Relaxed structures: P42/mnm TaO2(110) on Immm K2PtS2(011)

4 cells of TaO2(110) on 4 of K2PtS2(011), with [1-10] along [100]; the film is strained by +3.2% and +2.3% in the plane and −1.1% along its normal. The learned potential PET-MAD placed the film on the substrate, for up to three pairs of terminations. DFT then relaxed up to 6 Å on each side of the interface, with the rest of the substrate held and the rest of the film rigid, and the same atoms of each slab alone.

The interface (32 K, 64 O, 16 Pt, 32 S and 32 Ta atoms), relaxed in r2SCAN+rVV10:
176
Lattice="-7.2203 0 0 0 -11.6803 0 0 0 48" pbc="T T F"
K -3.611 -10.392 6.775
K -0.001 -10.392 6.775
K -5.416 -4.552 6.775
K -1.806 -4.552 6.775
S -5.419 -7.822 7.141
S -1.809 -7.822 7.141
S -3.614 -1.982 7.141
S -0.004 -1.982 7.141
Pt -3.615 -6.94 8.386
Pt -0.005 -6.94 8.386
Pt -5.42 -1.1 8.386
Pt -1.81 -1.1 8.386
S -5.419 -6.007 9.611
S -1.809 -6.007 9.611
S -3.614 -0.167 9.611
S -0.004 -0.167 9.611
K -5.416 -9.204 10.143
K -1.806 -9.204 10.143
K -3.611 -3.364 10.143
K -0.001 -3.364 10.143
K -3.61 -6.247 12.263
K 0 -6.247 12.263
K -5.415 -0.407 12.263
K -1.805 -0.407 12.263
S -3.61 -9.456 12.769
S 0 -9.456 12.769
S -5.415 -3.615 12.769
S -1.805 -3.615 12.769
Pt -5.415 -8.528 13.993
Pt -1.805 -8.528 13.993
Pt -3.61 -2.688 13.993
Pt 0 -2.688 13.993
S -3.61 -7.6 15.216
S 0 -7.6 15.216
S -5.415 -1.76 15.216
S -1.805 -1.76 15.216
K -3.61 -10.809 15.722
K 0 -10.809 15.722
K -5.415 -4.969 15.722
K -1.805 -4.969 15.722
K -5.415 -7.823 17.887
K -1.805 -7.823 17.887
K -3.61 -1.983 17.887
K 0 -1.983 17.887
S -5.415 -11.032 18.393
S -1.805 -11.032 18.393
S -3.61 -5.192 18.393
S 0 -5.192 18.393
Pt -3.61 -10.104 19.616
Pt 0 -10.104 19.616
Pt -5.415 -4.264 19.616
Pt -1.805 -4.264 19.616
S -5.415 -9.176 20.84
S -1.805 -9.176 20.84
S -3.61 -3.336 20.84
S 0 -3.336 20.84
K -3.61 -6.545 21.346
K 0 -6.545 21.346
K -5.415 -0.705 21.346
K -1.805 -0.705 21.346
K -3.609 -9.526 23.508
K -7.219 -9.408 23.504
K -5.415 -3.686 23.508
K -1.805 -3.568 23.504
S -1.664 -6.677 23.929
S -0.139 -0.836 23.93
S -5.282 -6.861 24.05
S -3.741 -1.021 24.051
Pt -3.47 -5.959 25.288
Pt -7.073 -5.95 25.303
Pt -5.553 -0.118 25.289
Pt -1.95 -0.109 25.304
S -0.145 -10.876 26.456
S -1.658 -5.037 26.456
K -2.115 -8.363 26.669
K -6.905 -2.525 26.669
S -3.841 -11.221 26.805
S -5.182 -5.381 26.804
K -5.819 -8.41 26.857
K -3.197 -2.568 26.86
O -0.679 -6.992 28.488
O -1.121 -1.152 28.488
O -1.153 -9.415 28.678
O -3.685 -8.187 28.716
O -0.648 -3.575 28.678
O -5.336 -2.347 28.717
Ta -0.755 -11.172 29.286
Ta -1.045 -5.332 29.287
O -5.96 -11.031 29.362
O -3.061 -5.191 29.361
Ta -4.638 -6.56 29.496
Ta -4.384 -0.72 29.496
O -2.821 -11.111 29.714
Ta -4.399 -9.765 29.691
O -6.2 -5.271 29.715
Ta -4.622 -3.925 29.691
O -5.925 -8.229 29.751
O -3.095 -2.389 29.751
Ta -0.54 -8.224 30.105
Ta -1.26 -2.384 30.105
O -1.221 -6.579 30.915
O -0.58 -0.738 30.915
O -0.687 -9.963 30.998
O -1.114 -4.123 30.998
O -4.368 -6.797 31.375
O -4.653 -0.957 31.375
O -4.388 -9.657 31.571
O -4.632 -3.817 31.572
O -2.389 -11.207 32.943
Ta -0.855 -9.549 32.938
Ta -0.894 -6.894 32.91
O -6.632 -5.367 32.942
Ta -0.945 -3.709 32.938
Ta -0.905 -1.054 32.91
O -6.525 -11.161 33.042
Ta -4.539 -11.222 32.983
O -6.418 -8.272 33.012
O -2.485 -8.289 33.027
Ta -4.47 -8.089 32.994
Ta -4.48 -5.382 32.983
O -2.495 -5.321 33.043
O -6.535 -2.449 33.028
O -2.602 -2.432 33.012
Ta -4.55 -2.249 32.994
O -4.51 -9.679 34.457
O -4.51 -6.759 34.457
O -4.51 -3.839 34.457
O -4.51 -0.919 34.457
O -0.9 -9.678 35
O -0.9 -6.758 35
O -0.9 -3.838 35
O -0.9 -0.918 35
Ta -0.902 -11.14 36.41
Ta -0.902 -8.22 36.41
Ta -0.902 -5.3 36.41
Ta -0.902 -2.379 36.41
O -6.066 -11.141 36.514
O -2.963 -11.141 36.502
Ta -4.513 -9.678 36.482
O -6.066 -8.221 36.514
O -2.963 -8.221 36.502
Ta -4.513 -6.758 36.482
O -6.066 -5.301 36.514
O -2.963 -5.301 36.502
Ta -4.513 -3.838 36.482
O -6.066 -2.381 36.514
O -2.963 -2.381 36.502
Ta -4.513 -0.918 36.482
O -0.919 -9.678 37.909
O -0.919 -6.758 37.909
O -0.919 -3.838 37.909
O -0.919 -0.918 37.909
O -4.496 -9.681 38.578
O -4.496 -6.76 38.578
O -4.496 -3.84 38.578
O -4.496 -0.92 38.578
Ta -0.881 -9.689 39.763
Ta -0.881 -6.769 39.763
Ta -0.881 -3.849 39.763
Ta -0.881 -0.929 39.763
Ta -4.479 -11.14 40.041
Ta -4.479 -8.22 40.041
Ta -4.479 -5.3 40.041
Ta -4.479 -2.38 40.041
O -6.644 -11.145 40.129
O -2.341 -11.144 40.139
O -6.644 -8.225 40.129
O -2.341 -8.224 40.139
O -6.644 -5.305 40.129
O -2.341 -5.304 40.139
O -6.644 -2.385 40.129
O -2.341 -2.384 40.139
O -4.5 -9.681 41.261
O -4.5 -6.761 41.261
O -4.5 -3.841 41.261
O -4.5 -0.921 41.261

The strained slab of P42/mnm TaO2(110) alone (64 O and 32 Ta atoms), relaxed in r2SCAN+rVV10:
96
Lattice="-7.2203 0 0 0 -11.6803 0 0 0 26.88" pbc="T T F"
O -0.896 -9.739 6.936
O -0.897 -6.814 6.937
O -0.897 -3.899 6.938
O -0.896 -0.975 6.939
O -5.939 -11.187 8.074
O -3.052 -11.187 8.088
Ta -0.928 -11.195 8.129
O -2.932 -8.283 8.145
Ta -0.885 -8.277 8.147
Ta -0.939 -5.354 8.129
O -5.932 -5.347 8.07
O -3.049 -5.348 8.09
O -2.93 -2.443 8.149
O -6.086 -8.283 8.152
O -6.087 -2.442 8.157
Ta -0.885 -2.437 8.15
Ta -4.508 -6.938 8.289
Ta -4.507 -1.098 8.288
Ta -4.507 -9.624 8.403
Ta -4.508 -3.782 8.403
O -0.894 -9.755 9.597
O -0.893 -6.8 9.598
O -0.893 -3.918 9.598
O -0.894 -0.957 9.599
O -4.51 -6.767 10.156
O -4.507 -0.928 10.157
O -4.506 -9.718 10.278
O -4.507 -3.877 10.278
O -6.511 -8.293 11.636
O -2.488 -8.296 11.636
O -6.511 -2.453 11.637
O -2.488 -2.455 11.637
Ta -4.492 -11.255 11.704
O -6.603 -11.203 11.666
O -2.404 -11.202 11.666
Ta -0.887 -9.614 11.667
Ta -4.495 -8.141 11.698
Ta -0.887 -6.911 11.667
O -6.603 -5.364 11.666
Ta -4.493 -5.414 11.704
O -2.404 -5.363 11.666
Ta -0.887 -3.774 11.668
Ta -4.495 -2.301 11.698
Ta -0.887 -1.071 11.667
O -4.504 -9.716 13.155
O -4.504 -6.796 13.155
O -4.504 -3.876 13.155
O -4.504 -0.956 13.155
O -0.895 -9.716 13.698
O -0.895 -6.796 13.698
O -0.895 -3.876 13.698
O -0.895 -0.956 13.698
Ta -0.897 -11.177 15.108
Ta -0.897 -8.257 15.108
Ta -0.897 -5.337 15.108
Ta -0.897 -2.417 15.108
O -6.061 -11.179 15.212
O -2.958 -11.178 15.2
Ta -4.507 -9.716 15.18
O -6.061 -8.258 15.212
O -2.958 -8.258 15.2
Ta -4.507 -6.795 15.18
O -6.061 -5.338 15.212
O -2.958 -5.338 15.2
Ta -4.507 -3.875 15.18
O -6.061 -2.418 15.212
O -2.958 -2.418 15.2
Ta -4.507 -0.955 15.18
O -0.914 -9.715 16.606
O -0.914 -6.795 16.606
O -0.914 -3.875 16.606
O -0.914 -0.955 16.606
O -4.49 -9.718 17.275
O -4.49 -6.798 17.275
O -4.49 -3.878 17.275
O -4.49 -0.957 17.275
Ta -0.876 -9.726 18.46
Ta -0.876 -6.806 18.46
Ta -0.876 -3.886 18.46
Ta -0.876 -0.966 18.46
Ta -4.474 -11.178 18.739
Ta -4.474 -8.257 18.739
Ta -4.474 -5.337 18.739
Ta -4.474 -2.417 18.739
O -6.638 -11.182 18.826
O -2.336 -11.181 18.837
O -6.638 -8.262 18.826
O -2.336 -8.261 18.837
O -6.638 -5.342 18.826
O -2.336 -5.341 18.837
O -6.638 -2.422 18.826
O -2.336 -2.421 18.837
O -4.495 -9.718 19.959
O -4.495 -6.798 19.959
O -4.495 -3.878 19.959
O -4.495 -0.958 19.959
